Relaxed surfaces of Ni6GaPt (P4/mmm)

Miller indices refer to the conventional cell with roughly a = 3.6 Å, c = 6.9 Å. A slab's termination, or an adsorbate's site, needn't be the most stable one. Unless it was free, the lattice is the bulk crystal's, which may come from another functional.

A (112) slab (5 Ga, 30 Ni and 5 Pt atoms, net moment 17.4 μB), relaxed in PBEsol:
40
Lattice="5.0727 0 0 0 8.7187 0 0 0 22.6169" pbc="T T F"
Ga 0 2.88 7.005
Pt 2.536 2.845 7.138
Ni 1.295 0.538 7.186
Ni 3.777 0.538 7.186
Ni 1.264 5.088 7.32
Ni 3.809 5.088 7.32
Ni 0 7.175 7.271
Ni 2.536 7.165 7.27
Pt 0 1.425 9.213
Ga 2.536 1.413 9.223
Ni 1.262 7.834 9.206
Ni 3.811 7.834 9.206
Ni 1.269 3.668 9.318
Ni 3.804 3.668 9.318
Ni 0 5.744 9.269
Ni 2.536 5.747 9.295
Ni 1.267 2.208 11.348
Ni 3.805 2.208 11.348
Ni 0 4.292 11.308
Ni 2.536 4.292 11.308
Ni 1.267 6.375 11.269
Ni 3.805 6.375 11.269
Ga 0 8.651 11.308
Pt 2.536 8.651 11.308
Ni 0 2.84 13.348
Ni 2.536 2.836 13.322
Ni 1.269 4.915 13.299
Ni 3.804 4.915 13.299
Ni 1.262 0.749 13.411
Ni 3.811 0.749 13.411
Pt 0 7.159 13.404
Ga 2.536 7.17 13.394
Ni 0 1.408 15.346
Ni 2.536 1.419 15.346
Ni 1.264 3.495 15.297
Ni 3.809 3.495 15.297
Ni 1.295 8.045 15.431
Ni 3.777 8.045 15.431
Pt 2.536 5.738 15.479
Ga 0 5.704 15.612

A (001) slab (2 Ga, 12 Ni and 2 Pt atoms, net moment 6.8 μB), relaxed in PBEsol with the first 8 atoms held:
16
Lattice="3.5869 0 0 0 3.5869 0 0 0 26.5044" pbc="T T F"
Ni 1.793 0 10.405
Ni 0 1.793 10.405
Ga 0 0 12.303
Pt 1.793 1.793 12.303
Ni 1.793 0 14.201
Ni 0 1.793 14.201
Ni 0 0 15.849
Ni 1.793 1.793 15.849
Ni 1.793 0 7.157
Ni 0 1.793 7.157
Ni 0 0 8.728
Ni 1.793 1.793 8.749
Ni 1.793 0 17.496
Ni 0 1.793 17.496
Ga 0 0 19.398
Pt 1.793 1.793 19.37

A (113) slab (12 Ga, 72 Ni and 12 Pt atoms, net moment 41.7 μB), relaxed in PBEsol:
96
Lattice="5.0727 0 0 0 20.802 0 0 0 24.5952" pbc="T T F"
Ga 0 2.641 7.145
Pt 2.536 2.524 7.231
Ni 1.268 4.667 7.754
Ni 3.805 4.667 7.754
Ni 1.27 14.981 7.803
Ni 3.803 14.981 7.803
Ni 0 6.671 8.075
Ni 2.536 6.677 8.074
Ni 0 16.971 8.068
Ni 2.536 16.996 8.075
Ni 1.295 8.709 8.379
Ni 3.778 8.709 8.379
Ni 1.227 19.022 8.367
Ni 3.845 19.022 8.367
Ga 2.536 0.404 8.547
Pt 0 0.557 8.635
Ga 0 11.008 8.648
Pt 2.536 10.954 8.78
Ni 1.253 13.108 9.337
Ni 3.82 13.108 9.337
Ni 1.258 2.75 9.425
Ni 3.814 2.75 9.425
Ni 0 4.804 9.785
Ni 2.536 4.811 9.805
Ni 2.536 15.14 9.775
Ni 0 15.162 9.791
Ni 1.26 6.869 10.093
Ni 3.812 6.869 10.093
Ni 1.277 17.239 10.097
Ni 3.796 17.239 10.097
Pt 0 9.137 10.533
Ga 2.536 9.122 10.543
Ga 0 19.536 10.503
Pt 2.536 19.506 10.517
Ni 1.27 0.91 11.005
Ni 3.803 0.91 11.005
Ni 1.264 11.326 11.06
Ni 3.809 11.326 11.06
Ni 0 13.361 11.439
Ni 0 2.963 11.489
Ni 2.536 2.964 11.493
Ni 2.536 13.36 11.457
Ni 1.267 15.418 11.834
Ni 3.806 15.418 11.834
Ni 1.27 5.016 11.853
Ni 3.803 5.016 11.853
Pt 2.536 7.243 12.307
Ga 0 7.256 12.294
Ga 2.536 17.648 12.301
Pt 0 17.662 12.288
Ni 1.267 19.889 12.742
Ni 3.806 19.889 12.742
Ni 1.269 9.487 12.762
Ni 3.803 9.487 12.762
Ni 0 1.138 13.103
Ni 2.536 1.139 13.106
Ni 0 11.545 13.138
Ni 2.536 11.543 13.157
Ni 1.273 13.578 13.535
Ni 3.8 13.578 13.535
Ni 1.267 3.193 13.59
Ni 3.806 3.193 13.59
Pt 0 5.398 14.078
Ga 2.536 5.368 14.093
Ga 0 15.783 14.052
Pt 2.536 15.767 14.062
Ni 1.259 7.666 14.499
Ni 3.813 7.666 14.499
Ni 1.276 18.035 14.502
Ni 3.797 18.035 14.502
Ni 2.536 9.742 14.804
Ni 0 9.765 14.82
Ni 0 20.093 14.79
Ni 2.536 20.1 14.81
Ni 1.278 1.353 15.171
Ni 3.795 1.353 15.171
Ni 1.283 11.797 15.258
Ni 3.789 11.797 15.258
Pt 0 13.951 15.815
Ga 2.536 13.897 15.947
Pt 2.536 3.546 15.96
Ga 0 3.699 16.048
Ni 1.309 5.882 16.228
Ni 3.764 5.882 16.228
Ni 1.242 16.195 16.216
Ni 3.831 16.195 16.216
Ni 0 7.908 16.52
Ni 2.536 7.933 16.527
Ni 0 18.227 16.521
Ni 2.536 18.234 16.52
Ni 1.266 9.924 16.792
Ni 3.806 9.924 16.792
Ni 1.268 20.237 16.841
Ni 3.804 20.237 16.841
Pt 0 1.579 17.364
Ga 2.536 1.462 17.451

A (111) slab (10 Ga, 60 Ni and 10 Pt atoms, net moment 34.5 μB), relaxed in PBEsol:
80
Lattice="5.0727 0 0 0 15.0621 0 0 0 26.1609" pbc="T T F"
Ni 0 14.89 7.343
Ni 2.536 14.933 7.301
Ni 1.292 12.967 7.857
Ni 3.781 12.967 7.857
Ni 1.233 5.463 7.953
Ni 3.84 5.463 7.953
Ga 0 3.27 8.109
Ga 2.536 10.772 8.115
Pt 2.536 3.322 8.256
Pt 0 10.805 8.263
Ni 1.267 1.157 8.856
Ni 3.805 1.157 8.856
Ni 1.252 8.62 8.886
Ni 3.821 8.62 8.886
Ni 0 6.698 9.542
Ni 2.536 6.685 9.547
Ni 2.536 14.195 9.545
Ni 0 14.189 9.57
Ni 1.272 4.691 10.185
Ni 3.801 4.691 10.185
Ni 1.266 12.184 10.159
Ni 3.807 12.184 10.159
Pt 2.536 10.004 10.64
Pt 0 2.5 10.662
Ga 2.536 2.49 10.669
Ga 0 9.986 10.655
Ni 1.263 0.288 11.268
Ni 3.81 0.288 11.268
Ni 1.276 7.806 11.277
Ni 3.797 7.806 11.277
Ni 0 5.831 11.92
Ni 2.536 5.829 11.927
Ni 0 13.352 11.889
Ni 2.536 13.354 11.878
Ni 1.268 3.837 12.523
Ni 3.805 3.837 12.523
Ni 1.27 11.353 12.498
Ni 3.802 11.353 12.498
Ga 0 1.63 13.08
Pt 2.536 1.63 13.08
Pt 0 9.161 13.08
Ga 2.536 9.161 13.08
Ni 1.268 14.485 13.638
Ni 3.805 14.485 13.638
Ni 1.27 6.969 13.663
Ni 3.802 6.969 13.663
Ni 0 12.491 14.24
Ni 2.536 12.493 14.234
Ni 0 4.97 14.272
Ni 2.536 4.968 14.283
Ni 1.263 2.972 14.893
Ni 3.81 2.972 14.893
Ni 1.276 10.516 14.884
Ni 3.797 10.516 14.884
Pt 0 0.76 15.499
Ga 2.536 0.77 15.492
Ga 0 8.336 15.505
Pt 2.536 8.318 15.521
Ni 1.266 6.138 16.002
Ni 3.807 6.138 16.002
Ni 1.272 13.631 15.976
Ni 3.801 13.631 15.976
Ni 0 4.133 16.591
Ni 2.536 4.127 16.616
Ni 0 11.624 16.618
Ni 2.536 11.637 16.614
Ni 1.267 2.103 17.304
Ni 3.805 2.103 17.304
Ni 1.252 9.702 17.275
Ni 3.821 9.702 17.275
Pt 0 7.517 17.898
Pt 2.536 15 17.905
Ga 2.536 7.551 18.046
Ga 0 15.052 18.052
Ni 1.233 12.859 18.208
Ni 3.84 12.859 18.208
Ni 1.292 5.355 18.303
Ni 3.781 5.355 18.303
Ni 0 3.432 18.818
Ni 2.536 3.389 18.86
